Relaxed surfaces of Ti7WN8 (Fm-3m)

Miller indices refer to the conventional cell with roughly a = 8.5 Å. A slab's termination, or an adsorbate's site, needn't be the most stable one. Unless it was free, the lattice is the bulk crystal's, which may come from another functional.

A (100) slab with N4Ti3W beyond the crystal's formula (N20Ti17W3), relaxed in r2SCAN:
40
Lattice="5.9991 0 0 0 5.9991 0 0 0 23.224" pbc="T T F"
N 1.501 1.501 7.283
N 4.498 1.501 7.283
N 1.501 4.498 7.283
N 4.498 4.498 7.283
Ti 0 0 7.498
Ti 3 0 7.491
Ti 0 3 7.491
W 3 3 7.571
N 0 0 9.484
N 3 0 9.494
Ti 1.506 1.506 9.485
Ti 4.493 1.506 9.485
N 0 3 9.494
Ti 1.506 4.493 9.485
Ti 4.493 4.493 9.485
N 3 3 9.565
W 0 0 11.612
Ti 3 0 11.612
N 1.508 1.508 11.612
N 4.491 1.508 11.612
Ti 0 3 11.612
Ti 3 3 11.612
N 1.508 4.491 11.612
N 4.491 4.491 11.612
N 0 0 13.74
N 3 0 13.73
Ti 1.506 1.506 13.739
Ti 4.493 1.506 13.739
N 0 3 13.73
N 3 3 13.659
Ti 1.506 4.493 13.739
Ti 4.493 4.493 13.739
Ti 0 0 15.726
Ti 3 0 15.733
Ti 0 3 15.733
W 3 3 15.653
N 1.501 1.501 15.941
N 4.498 1.501 15.941
N 1.501 4.498 15.941
N 4.498 4.498 15.941

A (100) slab with N4Ti4 beyond the crystal's formula (N20Ti18W2), relaxed in r2SCAN:
40
Lattice="5.9991 0 0 0 5.9991 0 0 0 23.2744" pbc="T T F"
N 0 0 7.22
N 3 0 7.372
N 0 3 7.372
N 3 3 7.359
Ti 1.488 1.488 7.518
Ti 4.511 1.488 7.518
Ti 1.488 4.511 7.518
Ti 4.511 4.511 7.518
W 0 0 9.439
Ti 3 0 9.541
N 1.517 1.517 9.521
N 4.482 1.517 9.521
Ti 0 3 9.541
Ti 3 3 9.496
N 1.517 4.482 9.521
N 4.482 4.482 9.521
N 0 0 11.624
N 3 0 11.637
Ti 1.5 1.5 11.637
Ti 4.499 1.5 11.637
N 0 3 11.637
Ti 1.5 4.499 11.637
Ti 4.499 4.499 11.637
N 3 3 11.651
Ti 3 0 13.734
Ti 0 3 13.734
Ti 0 0 13.779
N 1.483 1.483 13.754
N 4.516 1.483 13.754
W 3 3 13.836
N 1.483 4.516 13.754
N 4.516 4.516 13.754
Ti 1.511 1.511 15.757
Ti 4.488 1.511 15.757
Ti 1.511 4.488 15.757
Ti 4.488 4.488 15.757
N 0 0 15.915
N 3 0 15.903
N 0 3 15.903
N 3 3 16.055

A (100) slab with N8Ti4W2 beyond the crystal's formula (N40Ti32W6), relaxed in r2SCAN:
78
Lattice="5.9991 0 0 0 11.9982 0 0 0 23.224" pbc="T T F"
N 1.44 1.578 7.326
N 4.559 1.578 7.326
N 1.513 4.484 7.326
N 4.486 4.484 7.326
N 1.513 7.514 7.326
N 4.486 7.514 7.326
N 1.44 10.42 7.326
N 4.559 10.42 7.326
Ti 0 0 7.471
Ti 0 3.089 7.495
Ti 0 5.999 7.504
Ti 3 5.999 7.494
Ti 0 8.909 7.495
W 3 2.799 7.556
W 3 9.2 7.556
Ti 1.582 1.453 9.415
Ti 4.417 1.453 9.415
N 0 5.999 9.428
Ti 1.582 10.546 9.415
Ti 4.417 10.546 9.415
N 0 0 9.49
N 0 2.994 9.476
Ti 1.489 4.529 9.513
Ti 4.51 4.529 9.513
N 3 5.999 9.46
Ti 1.489 7.469 9.513
Ti 4.51 7.469 9.513
N 0 9.004 9.476
N 3 0 9.574
N 3 3.039 9.559
N 3 8.959 9.559
W 0 5.999 11.515
Ti 3 5.999 11.522
N 1.503 1.514 11.583
N 4.496 1.514 11.583
Ti 0 3 11.612
Ti 3 3 11.612
N 1.503 4.486 11.641
N 4.496 4.486 11.641
N 1.503 7.513 11.641
N 4.496 7.513 11.641
Ti 0 8.999 11.612
Ti 3 8.999 11.612
N 1.503 10.485 11.583
N 4.496 10.485 11.583
W 0 0 11.709
Ti 3 0 11.702
N 3 5.999 13.65
Ti 1.489 1.47 13.711
Ti 4.51 1.47 13.711
N 0 3.005 13.748
N 3 2.96 13.665
N 0 5.999 13.734
N 0 8.993 13.748
N 3 9.039 13.665
Ti 1.489 10.528 13.711
Ti 4.51 10.528 13.711
N 0 0 13.796
N 3 0 13.764
Ti 1.582 4.546 13.809
Ti 4.417 4.546 13.809
Ti 1.582 7.452 13.809
Ti 4.417 7.452 13.809
Ti 0 0 15.72
Ti 3 0 15.73
Ti 0 2.91 15.729
W 3 3.201 15.668
W 3 8.798 15.668
Ti 0 9.088 15.729
Ti 0 5.999 15.753
N 1.513 1.515 15.898
N 4.486 1.515 15.898
N 1.44 4.421 15.898
N 4.559 4.421 15.898
N 1.44 7.577 15.898
N 4.559 7.577 15.898
N 1.513 10.483 15.898
N 4.486 10.483 15.898

A (100) slab with N24Ti22 beyond the crystal's formula (N40Ti36W2), relaxed in r2SCAN:
78
Lattice="5.9991 0 0 0 11.9982 0 0 0 23.2744" pbc="T T F"
N 0 0.002 7.227
N 0 5.998 7.273
N 0 3.009 7.393
N 3 3.007 7.406
N 3 5.998 7.423
N 0 8.983 7.408
N 3 8.979 7.38
N 3 11.991 7.378
Ti 1.486 1.503 7.527
Ti 4.513 1.503 7.527
Ti 1.484 10.497 7.512
Ti 4.515 10.497 7.512
Ti 1.469 4.534 7.576
Ti 4.53 4.534 7.576
Ti 1.467 7.448 7.567
Ti 4.532 7.448 7.567
W 0 11.961 9.437
N 1.491 1.504 9.526
N 4.508 1.504 9.526
Ti 3 2.94 9.526
Ti 0 3.058 9.545
N 1.547 4.466 9.521
N 4.452 4.466 9.521
Ti 3 6.02 9.549
N 1.55 7.54 9.52
N 4.449 7.54 9.52
Ti 0 8.915 9.545
Ti 3 9.073 9.496
N 1.496 10.477 9.531
N 4.503 10.477 9.531
Ti 3 11.992 9.538
Ti 1.5 1.5 11.637
Ti 4.499 1.5 11.637
N 0 3.01 11.643
N 3 3.014 11.647
Ti 1.461 4.546 11.555
Ti 4.538 4.546 11.555
N 3 6.002 11.642
Ti 1.5 7.499 11.637
Ti 4.499 7.499 11.637
N 0 8.996 11.633
N 3 8.989 11.579
N 0 11.984 11.627
N 3 11.988 11.631
N 0 6.009 11.695
Ti 1.539 10.452 11.719
Ti 4.46 10.452 11.719
Ti 0 0.06 13.749
N 1.509 1.496 13.748
N 4.49 1.496 13.748
Ti 0 3.006 13.736
N 1.503 4.521 13.743
N 4.496 4.521 13.743
Ti 3 6.082 13.73
Ti 0 8.978 13.726
Ti 3 11.94 13.73
W 3 3.037 13.838
Ti 0 5.925 13.779
N 1.449 7.458 13.754
N 4.55 7.458 13.754
N 1.453 10.532 13.753
N 4.546 10.532 13.753
Ti 1.514 1.496 15.747
Ti 4.485 1.496 15.747
Ti 1.533 7.55 15.707
Ti 4.466 7.55 15.707
Ti 1.531 10.463 15.699
Ti 4.468 10.463 15.699
Ti 1.515 4.501 15.763
Ti 4.484 4.501 15.763
N 0 3.007 15.896
N 0 6.019 15.894
N 3 6.014 15.867
N 0 9 15.851
N 0 11.991 15.869
N 3 11.989 15.882
N 3 2.998 16.047
N 3 9 16.001

A (100) slab with N20Ti18 beyond the crystal's formula (N28Ti25W), relaxed in r2SCAN:
54
Lattice="5.9991 0 0 0 5.9991 0 0 0 27.5164" pbc="T T F"
N 0 0 7.295
N 3 0 7.447
N 0 3 7.447
N 3 3 7.456
Ti 1.47 1.47 7.605
Ti 4.529 1.47 7.605
Ti 1.47 4.529 7.605
Ti 4.529 4.529 7.605
N 1.528 1.528 9.521
N 4.471 1.528 9.521
N 1.528 4.471 9.521
N 4.471 4.471 9.521
Ti 3 0 9.583
Ti 0 3 9.583
Ti 3 3 9.628
Ti 1.462 1.462 11.585
Ti 4.537 1.462 11.585
N 3 3 11.641
Ti 1.462 4.537 11.585
Ti 4.537 4.537 11.585
N 0 0 11.674
N 3 0 11.681
N 0 3 11.681
Ti 0 0 13.758
Ti 3 0 13.758
N 1.478 1.478 13.758
N 4.521 1.478 13.758
Ti 0 3 13.758
W 3 3 13.758
N 1.478 4.521 13.758
N 4.521 4.521 13.758
N 0 0 15.843
N 3 0 15.835
N 0 3 15.835
Ti 1.462 1.462 15.932
Ti 4.537 1.462 15.932
N 3 3 15.875
Ti 1.462 4.537 15.932
Ti 4.537 4.537 15.932
Ti 3 0 17.933
Ti 0 3 17.933
Ti 3 3 17.888
N 1.528 1.528 17.996
N 4.471 1.528 17.996
N 1.528 4.471 17.996
N 4.471 4.471 17.996
Ti 1.47 1.47 19.912
Ti 4.529 1.47 19.912
Ti 1.47 4.529 19.912
Ti 4.529 4.529 19.912
N 3 0 20.069
N 0 3 20.069
N 3 3 20.06
N 0 0 20.222
